Relaxed structures from a DFT study of interstitial B at the Σ3 (112)[1-10] symmetric tilt grain boundary in CsCl-type RuAl

They can include metastable forms and reference structures, such as a clean host or a free molecule. Learned potentials proposed many of the starting structures, and made any amorphous part.

A bicrystal and its third vector (Al88BRu88), relaxed in r2SCAN:
177
Lattice="8.4373 5.1668 0 -8.4373 5.1668 0 0 0.0002 27.1429" pbc="T T T"
Al 1.054 0.953 0
Ru -3.164 3.519 -0.001
Ru 1.054 3.518 -0.001
Ru 5.273 3.519 -0.001
Al -3.164 6.121 -0.001
Al 1.055 6.119 0
Al 5.272 6.121 0
Ru 1.054 8.685 -0.001
Ru -5.273 5.137 1.255
Ru -1.055 5.137 1.255
Ru 3.164 5.137 1.255
Ru 7.382 5.137 1.254
Al -1.055 2.575 1.363
Al 3.163 2.575 1.363
Al -1.056 7.741 1.361
Al 3.165 7.741 1.361
Ru 1.054 1.682 2.454
Al -3.164 4.271 2.518
Al 1.054 4.271 2.518
Al 5.273 4.271 2.517
Ru -3.165 6.849 2.455
Ru 1.054 6.849 2.453
Ru 5.274 6.849 2.455
Al 1.054 9.438 2.515
Al -1.056 0.881 3.746
Ru -5.273 3.457 3.735
Ru -1.055 3.458 3.739
Ru 3.164 3.458 3.739
Al -5.273 6.048 3.746
Al -1.055 6.047 3.746
Al 3.164 6.047 3.746
Ru -1.055 8.624 3.735
Al -3.166 2.576 4.922
Al 1.054 2.575 4.92
Ru -7.383 5.167 4.927
Ru -3.164 5.167 4.931
Ru 1.054 5.166 4.932
Ru 5.272 5.167 4.931
Al -3.163 7.743 4.922
Al 1.054 7.74 4.913
Ru -1.056 1.745 6.168
Al -5.272 4.328 6.165
Al -1.056 4.329 6.173
Al 3.165 4.329 6.173
Ru -5.272 6.912 6.168
Ru -1.053 6.91 6.169
Ru 3.162 6.91 6.169
Al -1.057 9.494 6.165
Al 1.054 0.851 7.351
Ru -3.166 3.439 7.37
Ru 1.054 3.44 7.366
Ru 5.275 3.439 7.37
Al -3.162 6.022 7.364
Al 1.054 6.018 7.372
Al 5.27 6.022 7.364
Ru 1.054 8.598 7.351
Al -1.059 2.61 8.616
Al 3.167 2.61 8.616
Ru -5.27 5.184 8.593
Ru -1.06 5.183 8.609
Ru 3.168 5.183 8.609
Ru 7.379 5.184 8.593
Al -1.052 7.773 8.619
Al 3.161 7.773 8.619
Al 1.054 9.449 9.734
Ru 1.054 1.719 9.771
Al -3.174 4.306 9.792
Al 1.054 4.317 9.786
Al 5.282 4.306 9.792
Ru -3.164 6.891 9.801
Ru 1.054 6.889 9.806
Ru 5.272 6.891 9.801
Al -1.071 0.917 11.008
Al -5.258 6.084 11.008
Al -1.063 6.082 11.038
Al 3.172 6.082 11.038
Ru -5.261 3.493 11.089
Ru -1.081 3.514 11.086
Ru 3.19 3.514 11.086
Ru -1.068 8.66 11.088
Al 1.054 2.738 12.045
Ru -7.383 5.146 12.142
Al -3.165 2.593 12.193
Al -3.163 7.76 12.193
Al 1.054 7.76 12.202
Ru -3.185 5.204 12.311
Ru 1.054 5.241 12.303
Ru 5.294 5.204 12.311
B 1.054 1.333 13.571
Ru -0.994 1.651 13.571
Al -5.321 4.22 13.571
Al -1.055 4.247 13.571
Al 3.163 4.247 13.571
Ru -5.334 6.818 13.571
Ru -1.066 6.837 13.571
Ru 3.174 6.837 13.571
Al -1.008 9.386 13.571
Ru -3.186 5.204 14.831
Ru 1.054 5.242 14.839
Ru 5.294 5.204 14.831
Al -3.165 2.594 14.948
Al -3.163 7.76 14.949
Al 1.054 7.76 14.94
Ru -7.383 5.146 15
Al 1.054 2.738 15.097
Al -1.071 0.917 16.134
Ru -5.261 3.493 16.053
Ru -1.081 3.514 16.055
Ru 3.19 3.514 16.055
Al -5.258 6.084 16.134
Al -1.063 6.082 16.104
Al 3.172 6.082 16.105
Ru -1.068 8.66 16.053
Al -3.174 4.306 17.35
Al 5.282 4.306 17.35
Ru -3.164 6.891 17.341
Ru 1.054 6.889 17.336
Ru 5.272 6.891 17.341
Ru 1.054 1.719 17.371
Al 1.054 4.317 17.356
Al 1.054 9.449 17.408
Al -1.058 2.61 18.526
Al 3.167 2.61 18.526
Ru -5.27 5.183 18.549
Ru -1.06 5.183 18.533
Ru 3.168 5.183 18.533
Ru 7.379 5.183 18.549
Al -1.052 7.773 18.522
Al 3.161 7.772 18.522
Al 1.054 0.851 19.791
Ru -3.166 3.439 19.772
Ru 1.054 3.44 19.776
Ru 5.275 3.439 19.772
Al -3.162 6.022 19.777
Al 1.054 6.018 19.77
Al 5.27 6.022 19.777
Ru 1.054 8.598 19.791
Ru -1.056 1.745 20.974
Al -5.272 4.328 20.977
Al -1.056 4.329 20.969
Al 3.165 4.329 20.969
Ru -5.272 6.912 20.974
Ru -1.053 6.91 20.973
Ru 3.162 6.91 20.973
Al -1.057 9.494 20.977
Al -3.166 2.576 22.22
Al 1.054 2.575 22.222
Ru -7.383 5.167 22.215
Ru -3.164 5.167 22.21
Ru 1.054 5.166 22.21
Ru 5.272 5.167 22.21
Al -3.162 7.743 22.22
Al 1.054 7.74 22.229
Al -1.055 0.881 23.396
Ru -5.273 3.457 23.407
Ru -1.055 3.458 23.403
Ru 3.164 3.458 23.403
Al -5.273 6.048 23.396
Al -1.055 6.047 23.396
Al 3.164 6.047 23.396
Ru -1.055 8.624 23.407
Al -3.164 4.271 24.624
Al 1.054 4.271 24.624
Al 5.272 4.271 24.624
Al 1.054 9.438 24.627
Ru 1.054 1.682 24.688
Ru -3.165 6.849 24.687
Ru 1.054 6.849 24.689
Ru 5.274 6.849 24.687
Al -1.055 2.575 25.779
Al 3.163 2.575 25.779
Al -1.056 7.741 25.781
Al 3.165 7.741 25.781
Ru -5.273 5.137 25.887
Ru -1.055 5.137 25.887
Ru 3.164 5.137 25.887
Ru 7.382 5.137 25.887

A bicrystal and its third vector (Al44BRu44), relaxed in r2SCAN:
89
Lattice="4.2186 5.1668 0.0001 -4.2186 5.1668 0.0001 0 0.0003 27.2179" pbc="T T T"
Ru 1.055 3.514 0.001
Al -3.164 6.118 0.001
Al 1.055 6.118 0.001
Ru 1.055 8.681 0.001
Ru -1.055 5.136 1.256
Ru 3.164 5.136 1.256
Al -1.055 2.573 1.363
Al -1.055 7.74 1.363
Ru 1.055 1.679 2.457
Al -3.164 4.268 2.516
Al 1.055 4.268 2.517
Ru 1.055 6.846 2.455
Ru -1.054 3.455 3.739
Al -1.055 6.045 3.747
Al 3.164 6.045 3.747
Ru -1.056 8.621 3.739
Al 1.055 2.571 4.922
Ru -3.164 5.162 4.928
Ru 1.055 5.162 4.932
Al 1.055 7.735 4.915
Ru -1.054 1.741 6.172
Al -1.053 4.325 6.17
Al 3.163 4.325 6.17
Ru -1.056 6.908 6.172
Ru 1.055 3.43 7.374
Al -3.164 6.008 7.357
Al 1.055 6.014 7.366
Ru 1.055 8.592 7.355
Al -1.055 2.602 8.624
Ru -1.049 5.177 8.602
Ru 3.158 5.177 8.602
Al -1.054 7.769 8.624
Al -3.164 4.285 9.739
Ru 1.055 1.705 9.781
Al 1.055 4.307 9.799
Ru 1.055 6.886 9.804
Al -1.037 6.081 11.031
Al 3.146 6.081 11.031
Ru -1.069 3.501 11.092
Ru -1.04 8.667 11.092
Al 1.055 2.713 12.067
Ru -3.164 5.131 12.18
Al 1.055 7.735 12.22
Ru 1.055 5.222 12.325
B 1.055 1.322 13.61
Ru -0.999 1.645 13.61
Al -1.059 4.224 13.61
Al 3.168 4.224 13.61
Ru -1.11 6.812 13.61
Ru 1.055 5.222 14.896
Ru -3.164 5.131 15.04
Al 1.055 7.735 15.001
Al 1.055 2.713 15.154
Ru -1.069 3.501 16.128
Ru -1.04 8.667 16.129
Al -1.037 6.081 16.189
Al 3.147 6.081 16.189
Ru 1.055 1.705 17.44
Al 1.055 4.307 17.422
Ru 1.055 6.886 17.416
Al -3.164 4.285 17.482
Al -1.055 2.602 18.597
Ru -1.049 5.177 18.619
Ru 3.158 5.177 18.619
Al -1.054 7.768 18.597
Ru 1.055 3.43 19.847
Al -3.164 6.008 19.864
Al 1.055 6.014 19.854
Ru 1.055 8.592 19.866
Ru -1.054 1.741 21.048
Ru -1.056 6.908 21.048
Al -1.053 4.325 21.05
Al 3.163 4.325 21.05
Al 1.055 2.571 22.299
Ru -3.164 5.162 22.292
Ru 1.055 5.162 22.288
Al 1.055 7.735 22.305
Ru -1.054 3.455 23.482
Al -1.055 6.045 23.474
Al 3.164 6.044 23.474
Ru -1.056 8.621 23.482
Al -3.164 4.268 24.704
Al 1.055 4.268 24.703
Ru 1.055 1.679 24.764
Ru 1.055 6.846 24.765
Al -1.055 2.573 25.858
Al -1.055 7.74 25.858
Ru -1.055 5.136 25.965
Ru 3.164 5.136 25.965

A bicrystal and its third vector (Al22BRu22), relaxed in r2SCAN:
45
Lattice="4.2186 0 0 0 5.1668 0 0 0.0001 27.4121" pbc="T T T"
Al 1.055 0.95 0
Ru 1.055 3.516 0
Ru 3.164 5.136 1.257
Al 3.164 2.574 1.362
Ru 1.055 1.681 2.456
Al 1.055 4.269 2.514
Al 3.164 0.882 3.748
Ru 3.164 3.458 3.739
Al 1.055 2.57 4.917
Ru 1.055 5.163 4.929
Ru 3.164 1.746 6.176
Al 3.164 4.329 6.169
Al 1.055 0.842 7.356
Ru 1.055 3.426 7.363
Ru 3.164 0.012 8.597
Al 3.164 2.609 8.635
Ru 1.055 1.711 9.785
Al 1.055 4.297 9.768
Al 3.164 0.918 11.024
Ru 3.164 3.508 11.112
Al 1.055 2.677 12.101
Ru 1.055 0.024 12.248
B 1.055 1.332 13.706
Ru 3.164 1.606 13.706
Al 3.164 4.197 13.706
Ru 1.055 0.024 15.165
Al 1.055 2.677 15.311
Ru 3.164 3.508 16.3
Al 3.164 0.918 16.388
Ru 1.055 1.711 17.627
Al 1.055 4.297 17.644
Ru 3.164 0.012 18.815
Al 3.164 2.609 18.778
Ru 1.055 3.426 20.049
Al 1.055 0.842 20.056
Ru 3.164 1.746 21.236
Al 3.164 4.329 21.243
Al 1.055 2.571 22.496
Ru 1.055 5.163 22.484
Al 3.164 0.882 23.665
Ru 3.164 3.458 23.674
Al 1.055 4.27 24.898
Ru 1.055 1.681 24.957
Al 3.164 2.574 26.05
Ru 3.164 5.136 26.156
